Relaxed structures: Cc BiScO3(010) on Pm-3m BaZrO3(110)

1 cell of BiScO3(010) on 4 of BaZrO3(110), with [001] along [1-12]; the film is strained by +4.4% and +1.4% in the plane and −1.4% along its normal. The learned potential PET-MAD placed the film on the substrate, for up to three pairs of terminations. DFT then relaxed up to 6 Å on each side of the interface, with the rest of the substrate held and the rest of the film rigid, and the same atoms of each slab alone.

The interface (28 Ba, 28 Bi, 168 O, 28 Sc and 28 Zr atoms), relaxed in r2SCAN+rVV10:
280
Lattice="8.3894 5.9322 0 -8.3894 5.9322 0 0 0 53.76" pbc="T T F"
O -6.289 4.788 6.757
O -2.095 4.788 6.757
O 2.1 4.788 6.757
O 6.295 4.788 6.757
O 0.003 2.797 7.699
O -4.192 8.73 7.699
O 0.003 8.73 7.699
O 4.198 8.73 7.699
Ba 0.002 0.053 7.752
Zr -2.096 3.191 7.824
Zr 2.099 3.191 7.824
Ba -4.193 5.985 7.752
Ba 0.002 5.985 7.752
Ba 4.196 5.985 7.752
Zr -2.096 9.123 7.824
Zr 2.099 9.123 7.824
O -6.291 7.266 9.146
O -2.097 7.266 9.146
O 2.098 7.266 9.146
O 6.293 7.266 9.146
O -2.099 4.259 9.471
O 2.096 4.259 9.471
O -2.099 10.191 9.471
O 2.096 10.191 9.471
Ba -4.194 2.973 10.801
Ba 0.001 2.973 10.801
Ba 4.196 2.973 10.801
O -4.194 5.914 10.754
O 0 5.914 10.754
O 4.195 5.914 10.754
Zr -6.292 5.969 10.755
Zr -2.097 5.969 10.755
Zr 2.097 5.969 10.755
Zr 6.292 5.969 10.755
Ba 0.001 8.905 10.801
O 0 11.846 10.754
O -2.097 1.483 12.253
O 2.097 1.483 12.253
O -6.292 4.449 12.253
O -2.097 4.449 12.253
O 2.097 4.449 12.253
O 6.292 4.449 12.253
O -2.097 7.415 12.253
O 2.097 7.415 12.253
Ba 0 0 13.736
O -4.195 2.966 13.736
Zr -2.097 2.966 13.736
O 0 2.966 13.736
Zr 2.097 2.966 13.736
O 4.195 2.966 13.736
Ba -4.195 5.932 13.736
Ba 0 5.932 13.736
Ba 4.195 5.932 13.736
Zr -2.097 8.898 13.736
O 0 8.898 13.736
Zr 2.097 8.898 13.736
O -2.097 1.483 15.219
O 2.097 1.483 15.219
O -6.292 4.449 15.219
O -2.097 4.449 15.219
O 2.097 4.449 15.219
O 6.292 4.449 15.219
O -2.097 7.415 15.219
O 2.097 7.415 15.219
O 0 0 16.703
Ba -4.195 2.966 16.703
Ba 0 2.966 16.703
Ba 4.195 2.966 16.703
Zr -6.292 5.932 16.703
O -4.195 5.932 16.703
Zr -2.097 5.932 16.703
O 0 5.932 16.703
Zr 2.097 5.932 16.703
O 4.195 5.932 16.703
Zr 6.292 5.932 16.703
Ba 0 8.898 16.703
O -2.097 1.483 18.186
O 2.097 1.483 18.186
O -6.292 4.449 18.186
O -2.097 4.449 18.186
O 2.097 4.449 18.186
O 6.292 4.449 18.186
O -2.097 7.415 18.186
O 2.097 7.415 18.186
Ba 0 0 19.669
O -4.195 2.966 19.669
Zr -2.097 2.966 19.669
O 0 2.966 19.669
Zr 2.097 2.966 19.669
O 4.195 2.966 19.669
Ba -4.195 5.932 19.669
Ba 0 5.932 19.669
Ba 4.195 5.932 19.669
Zr -2.097 8.898 19.669
O 0 8.898 19.669
Zr 2.097 8.898 19.669
O -2.097 1.483 21.152
O 2.097 1.483 21.152
O -6.292 4.449 21.152
O -2.097 4.449 21.152
O 2.097 4.449 21.152
O 6.292 4.449 21.152
O -2.097 7.415 21.152
O 2.097 7.415 21.152
O -0.001 0.025 22.627
Ba -0.013 2.949 22.595
Zr -6.296 5.906 22.647
O -4.192 5.883 22.642
Zr -2.094 5.93 22.63
Zr 2.097 5.947 22.64
O 4.196 5.887 22.645
Zr 6.29 5.919 22.632
O 0 5.951 22.637
Ba -4.185 8.89 22.629
Ba 0.03 8.887 22.641
Ba 4.157 8.883 22.628
O 2.118 7.445 24.04
O -1.989 4.398 24.072
O 6.305 7.382 24.132
O -2.078 10.296 24.068
O 2.041 10.344 24.085
O 2.044 4.44 24.169
O -2.174 7.349 24.177
O -6.227 7.395 24.161
O -4.19 2.988 25.503
O -0.024 8.742 25.535
Zr -2.148 2.984 25.56
Zr 2.057 2.966 25.594
Ba -4.221 5.826 25.563
Ba 0.019 5.922 25.61
Ba 4.208 5.922 25.634
Zr -2.047 8.895 25.603
Ba -0.024 11.791 25.582
O 0.037 2.818 25.724
O 4.204 3.078 25.693
Zr 2.086 8.843 25.669
O 6.281 4.542 26.937
O 2.113 7.209 26.877
O -1.943 4.498 27.004
O 1.995 10.422 26.973
O -2.018 1.548 27.074
O -5.795 7.393 27.145
O 2.262 4.325 27.169
O -2.548 7.44 27.174
Bi -4.263 8.636 28.012
O 0.053 0.422 28.351
Bi -0.515 2.5 28.353
Sc -6.322 5.798 28.521
Sc -2.144 5.825 28.528
Sc 2.142 5.867 28.496
Sc 6.324 5.73 28.555
O 4.248 6.14 28.616
O -4.21 5.402 28.848
O -0.037 6.294 28.795
Bi 4.184 8.391 28.84
Bi 0.217 8.832 28.971
O 2.222 7.708 29.606
O -2.062 1.721 29.683
O -1.629 10.155 29.807
O 1.534 10.305 29.915
O -5.76 7.34 30.043
O -1.622 4.498 30.099
O -2.679 7.299 30.073
O 1.767 4.604 30.162
Bi 0.028 5.689 30.932
Bi -4.222 6.093 30.908
O -4.181 3.039 30.969
O -0.001 8.255 31.049
Sc -2.095 2.909 31.411
Sc 2.118 2.946 31.384
Sc 2.135 8.835 31.41
Sc -2.057 8.851 31.354
O 0.051 2.461 31.708
O 4.229 3.458 31.75
Bi 0.033 11.63 31.733
Bi 4.195 5.968 31.767
O 2.495 7.141 32.572
O 5.848 7.159 32.564
O -1.497 10.401 32.648
O 1.711 10.462 32.619
O -1.669 4.218 32.995
O 1.62 4.243 33.002
O -5.705 7.467 32.962
O -2.453 7.537 33.022
Bi 0.007 3.036 33.849
O 4.234 5.367 33.849
Bi -4.151 8.715 33.84
O 0.039 0.454 33.852
Sc -6.253 5.87 34.209
Sc -2.065 5.872 34.237
Sc 2.136 5.87 34.223
Sc 6.322 5.874 34.195
O -4.155 5.366 34.581
O 0.041 6.383 34.581
Bi 4.237 8.716 34.595
Bi 0.001 8.97 34.581
O 5.937 7.541 35.409
O -1.671 10.153 35.439
O 1.617 10.172 35.427
O 2.691 7.461 35.477
O -1.51 4.501 35.818
O 1.742 4.571 35.878
O -5.864 7.184 35.851
O -2.575 7.209 35.857
O -4.156 3.42 36.708
Bi 0.044 5.749 36.696
Bi -4.188 6.002 36.705
O 0.039 8.333 36.705
Sc -2.058 2.904 37.065
Sc 2.13 2.906 37.093
Sc -2.059 8.836 37.079
Sc 2.127 8.84 37.051
O 0.04 2.4 37.437
O 4.235 3.417 37.437
Bi 4.195 6.004 37.437
Bi 0.042 11.682 37.45
O 2.523 7.187 38.295
O 5.812 7.206 38.283
O -1.504 10.428 38.332
O 1.742 10.507 38.265
O -1.669 4.218 38.707
O 1.62 4.243 38.713
O -5.705 7.467 38.674
O -2.453 7.537 38.734
O 0.039 0.454 39.564
Bi 0.007 3.036 39.561
O 4.234 5.367 39.561
Bi -4.151 8.715 39.551
Sc -6.253 5.87 39.921
Sc -2.065 5.872 39.949
Sc 2.136 5.87 39.935
Sc 6.322 5.874 39.907
O -4.155 5.366 40.293
O 0.041 6.383 40.293
Bi 4.237 8.716 40.306
Bi 0.001 8.97 40.292
O 5.937 7.541 41.121
O 1.617 10.172 41.139
O 2.691 7.461 41.188
O -1.671 10.153 41.151
O -1.51 4.501 41.53
O 1.742 4.571 41.59
O -5.864 7.184 41.562
O -2.575 7.209 41.569
O -4.136 3.375 42.403
Bi 0.041 5.728 42.358
Bi -4.225 6.001 42.439
O 0.072 8.271 42.377
Sc 2.141 8.878 42.734
Sc -2.064 2.888 42.767
Sc 2.143 2.883 42.846
Sc -1.971 8.777 42.821
O 4.343 3.528 43.133
Bi 4.277 5.985 43.137
O 0.093 2.752 43.206
Bi 0.011 11.786 43.273
O -6.455 4.693 43.819
O 6.147 6.946 43.774
O 2.567 7.318 44.11
O -1.113 10.182 44.206
O -5.58 7.476 44.324
O -1.986 4.094 44.431
O -2.415 7.584 44.469
O 2.01 4.053 44.773
Bi 4.151 3.026 45.234
O 4.366 5.414 45.187
O 0.143 0.594 45.276
Bi -0.085 3.298 45.334
Sc -2.253 5.828 45.406
Sc -6.066 5.725 45.504
Sc 1.904 5.998 45.551
O -0.117 5.583 45.761
Sc 6.338 6.092 45.787
O -4.104 5.613 46.006
Bi -0.248 9.244 46.128
Bi 3.816 8.525 46.183
O 1.522 10.207 46.602
O 5.666 7.718 46.655
O 2.582 7.084 46.993
O -1.63 10.469 46.95

The strained slab of Cc BiScO3(010) alone (28 Bi, 84 O and 28 Sc atoms), relaxed in r2SCAN+rVV10:
140
Lattice="8.3894 5.9322 0 -8.3894 5.9322 0 0 0 33.6" pbc="T T F"
O -1.624 4.455 6.928
O -5.811 7.006 6.885
O 1.526 4.186 7.277
O -2.745 7.64 7.262
Bi -4.6 8.433 7.738
Bi -0.247 3.238 7.764
O 4.289 5.506 7.893
Sc -2.067 6.002 8.096
O -0.104 11.418 8.137
Sc -6.459 5.892 8.317
Sc 2.317 5.641 8.371
Sc 6.149 5.727 8.466
O 0.139 6.433 8.603
Bi 4.152 8.836 8.636
Bi -0.086 9.126 8.551
O -4.042 5.308 8.68
O 2.004 9.875 9.098
O 5.978 7.502 9.371
O 2.808 7.375 9.546
O -1.979 9.943 9.47
O -1.108 4.162 9.674
O -5.794 7.227 9.747
O 1.918 4.605 10.063
O -2.26 6.84 10.105
Bi 0.018 5.755 10.601
O -4.038 3.424 10.726
Bi -4.115 5.869 10.737
O 0.091 8.589 10.664
Sc -1.969 2.743 11.045
Sc 2.143 8.734 11.02
Sc 2.138 2.843 11.141
Sc -2.074 8.714 11.119
Bi 4.147 5.895 11.446
O 0.076 2.227 11.487
O 4.244 3.276 11.47
Bi 0.012 11.555 11.524
O 1.793 10.448 12.215
O 2.529 7.129 12.315
O 5.851 7.067 12.251
O -1.511 10.293 12.39
O -1.683 4.107 12.724
O 1.606 4.132 12.731
O -5.719 7.356 12.691
O -2.467 7.426 12.751
O 0.024 0.343 13.582
Bi -0.007 2.925 13.579
O 4.22 5.256 13.579
Bi -4.165 8.604 13.569
Sc -6.267 5.759 13.938
Sc 6.308 5.763 13.924
Sc -2.079 5.761 13.966
Sc 2.122 5.759 13.953
O -4.169 5.255 14.31
O 0.026 6.272 14.31
Bi 4.223 8.605 14.324
Bi -0.013 8.859 14.31
O 5.923 7.43 15.138
O 2.677 7.35 15.206
O -1.685 10.042 15.169
O 1.603 10.061 15.156
O -1.524 4.39 15.547
O 1.728 4.46 15.607
O -5.878 7.073 15.58
O -2.589 7.098 15.587
O -4.17 3.309 16.437
Bi 0.03 5.638 16.425
Bi -4.202 5.891 16.434
O 0.025 8.222 16.434
Sc -2.072 2.793 16.794
Sc 2.116 2.795 16.822
Sc -2.073 8.726 16.808
Sc 2.113 8.729 16.78
O 0.026 2.289 17.166
O 4.221 3.306 17.166
Bi 4.181 5.893 17.166
Bi 0.028 11.571 17.18
O 2.509 7.076 18.024
O 5.798 7.095 18.012
O 1.728 10.396 17.994
O -1.518 10.317 18.062
O -1.683 4.107 18.436
O 1.606 4.132 18.442
O -5.719 7.356 18.403
O -2.467 7.426 18.463
O 0.024 0.343 19.293
Bi -0.007 2.925 19.29
O 4.22 5.256 19.29
Bi -4.165 8.604 19.281
Sc -6.267 5.759 19.65
Sc 6.308 5.763 19.636
Sc -2.079 5.761 19.678
Sc 2.122 5.759 19.664
O -4.169 5.255 20.022
O 0.026 6.272 20.022
Bi 4.223 8.605 20.035
Bi -0.013 8.859 20.022
O 5.923 7.43 20.85
O 2.677 7.35 20.917
O -1.685 10.042 20.88
O 1.603 10.061 20.868
O -1.524 4.39 21.259
O 1.728 4.46 21.319
O -5.878 7.073 21.292
O -2.589 7.098 21.298
O -4.15 3.264 22.132
Bi 0.027 5.617 22.088
O 0.058 8.16 22.106
Bi -4.239 5.89 22.168
Sc -2.078 2.778 22.496
Sc 2.127 8.767 22.464
Sc 2.129 2.772 22.576
Sc -1.985 8.666 22.55
O 0.079 2.641 22.935
O 4.329 3.417 22.862
Bi 4.263 5.874 22.866
Bi -0.003 11.675 23.002
O -6.469 4.582 23.548
O 6.133 6.835 23.503
O 2.553 7.207 23.839
O -1.127 10.072 23.935
O -5.594 7.365 24.053
O -2.001 3.983 24.16
O -2.429 7.473 24.199
O 1.996 3.942 24.502
O 4.351 5.303 24.917
O 0.129 0.483 25.005
Bi -4.252 8.847 24.963
Bi -0.099 3.187 25.063
Sc -2.268 5.717 25.136
Sc -6.08 5.614 25.234
Sc 1.89 5.887 25.28
O -0.131 5.472 25.49
Sc 6.324 5.981 25.516
O -4.118 5.502 25.735
Bi 3.802 8.414 25.913
Bi -0.262 9.133 25.857
O 1.508 10.097 26.331
O 5.652 7.607 26.384
O 2.568 6.973 26.722
O -1.644 10.358 26.679
